Relaxed structures: Al0.9375Ga0.0625As0.3125P0.25Sb0.4375/Ge on Cd0.625Mg0.375S(110)

Each layer is strained to the substrate's lattice, and an alloy is one quasirandom cell.

Bulk Al0.9375Ga0.0625As0.3125P0.25Sb0.4375, strained in its (110) plane (15 Al, 5 As, 1 Ga, 4 P and 7 Sb atoms), relaxed in r2SCAN+rVV10:
32
Lattice="8.177 0 0 0 11.564 0 0 0 8.2865" pbc="T T T"
Al 4.083 6.035 1.036
Al 8.058 11.486 1.033
Sb 2.089 4.358 1.076
Sb 6.092 4.367 1.083
Sb 2.078 10.068 1.068
As 6.066 10.055 1.079
Al 4.172 0.078 1.214
Al 0.007 5.92 1.185
P 4.101 1.397 3.203
Sb 8.173 1.407 3.175
Ga 5.989 2.839 3.224
As 4.096 7.262 3.179
As 8.165 7.277 3.211
Al 6.118 8.679 3.189
Al 2.212 2.859 3.26
Al 2.051 8.614 3.263
Al 4.098 11.431 5.042
P 2.093 4.379 5.12
As 6.098 4.388 5.119
Al 0.038 5.666 5.067
P 2.091 10.078 5.127
P 6.087 10.067 5.14
Al 4.064 5.779 5.159
Al 8.17 11.274 5.162
Al 2.054 3.019 7.082
Al 6.127 3.001 7.113
Al 2.166 8.726 7.078
Sb 4.094 1.39 7.199
Sb 8.173 1.398 7.165
As 4.103 7.252 7.165
Sb 8.166 7.253 7.191
Al 6.013 8.787 7.177

A superlattice of the two layers (30 Al, 10 As, 2 Ga, 64 Ge, 8 P and 14 Sb atoms), relaxed in r2SCAN:
128
Lattice="8.177 0 0 0 11.564 0 0 0 32.4141" pbc="T T T"
Al 8.053 11.524 0.951
Al 4.184 0.088 1.141
Sb 2.068 4.292 1.138
Sb 6.107 4.295 1.112
Al 0.003 5.909 1.117
Al 4.084 5.955 1.093
Sb 2.059 10.077 1.1
As 6.094 10.051 1.143
Sb 0.004 1.324 3.186
P 4.101 1.321 3.206
As 4.097 7.196 3.224
As 8.169 7.199 3.203
Al 6.126 8.613 3.216
Al 2.209 2.78 3.307
Ga 5.999 2.756 3.251
Al 2.049 8.555 3.271
Al 4.1 11.363 5.049
P 2.094 4.319 5.144
As 6.099 4.327 5.128
Al 0.04 5.604 5.072
P 2.093 10.007 5.142
Al 4.065 5.72 5.196
P 6.088 9.999 5.159
Al 8.173 11.201 5.176
Al 6.131 2.936 7.121
Al 2.055 2.952 7.093
Al 2.166 8.656 7.093
Sb 4.096 1.328 7.201
Sb 8.176 1.331 7.177
As 4.105 7.188 7.194
Sb 8.168 7.183 7.199
Al 6.018 8.716 7.184
Al 4.085 5.962 9.339
Al 8.06 11.423 9.337
Sb 2.09 4.29 9.367
Sb 6.095 4.299 9.378
Sb 2.077 10.005 9.364
As 6.069 9.995 9.352
Al 4.174 0.008 9.495
Al 0.01 5.85 9.477
Al 6.12 8.619 11.447
P 4.103 1.326 11.482
Sb 8.173 1.338 11.488
Al 2.214 2.784 11.54
Ga 5.988 2.773 11.523
As 4.101 7.202 11.469
As 8.165 7.217 11.494
Al 2.055 8.551 11.559
Al 0.043 5.584 13.328
Al 4.095 11.364 13.321
P 2.096 4.309 13.378
As 6.095 4.31 13.424
Al 4.059 5.713 13.44
P 2.093 10 13.434
P 6.087 9.995 13.388
Al 8.174 11.201 13.477
Sb 4.08 1.386 15.445
Al 2.047 3.051 15.408
Sb 0.009 7.185 15.441
Al 6.019 8.71 15.413
Sb 0.015 1.37 15.465
Al 6.137 2.999 15.488
As 4.079 7.179 15.455
Al 2.158 8.728 15.456
Ge 2.051 4.401 17.484
Ge 6.127 4.404 17.512
Ge 2.063 10.127 17.51
Ge 6.116 10.126 17.478
Ge 4.088 5.831 17.569
Ge 0.002 5.776 17.667
Ge 0.005 11.509 17.665
Ge 4.086 11.538 17.674
Ge 8.176 1.533 19.538
Ge 2.05 2.96 19.495
Ge 6.127 2.962 19.512
Ge 4.09 7.325 19.526
Ge 2.046 8.732 19.529
Ge 6.132 8.737 19.514
Ge 4.09 1.541 19.557
Ge 0 7.323 19.565
Ge 0 0.068 21.516
Ge 4.088 0.06 21.526
Ge 2.041 4.407 21.497
Ge 6.135 4.407 21.507
Ge 4.089 5.829 21.492
Ge 8.175 5.837 21.526
Ge 2.042 10.201 21.506
Ge 6.134 10.201 21.505
Ge 4.088 1.521 23.509
Ge 8.175 1.523 23.496
Ge 2.043 2.948 23.491
Ge 6.131 2.947 23.492
Ge 4.088 7.305 23.477
Ge 8.176 7.307 23.505
Ge 2.044 8.732 23.486
Ge 6.131 8.735 23.495
Ge 4.085 0.058 25.493
Ge 8.176 0.055 25.469
Ge 2.044 4.42 25.473
Ge 6.129 4.418 25.467
Ge 4.087 5.845 25.467
Ge 8.174 5.842 25.486
Ge 2.044 10.193 25.47
Ge 6.129 10.191 25.495
Ge 0 1.531 27.434
Ge 6.13 2.951 27.444
Ge 4.082 1.528 27.476
Ge 2.041 2.962 27.463
Ge 0.002 7.3 27.476
Ge 4.081 7.297 27.463
Ge 2.043 8.728 27.45
Ge 6.129 8.719 27.488
Ge 8.175 0.071 29.402
Ge 6.132 4.433 29.411
Ge 2.038 10.214 29.412
Ge 4.084 0.061 29.459
Ge 2.037 4.421 29.461
Ge 4.092 5.842 29.457
Ge 8.166 5.856 29.474
Ge 6.133 10.224 29.454
Ge 6.126 2.878 31.3
Ge 2.047 8.652 31.303
Ge 8.147 1.458 31.413
Ge 2.043 2.832 31.352
Ge 4.098 7.297 31.446
Ge 6.12 8.727 31.417
Ge 4.112 1.46 31.482
Ge 8.16 7.292 31.483
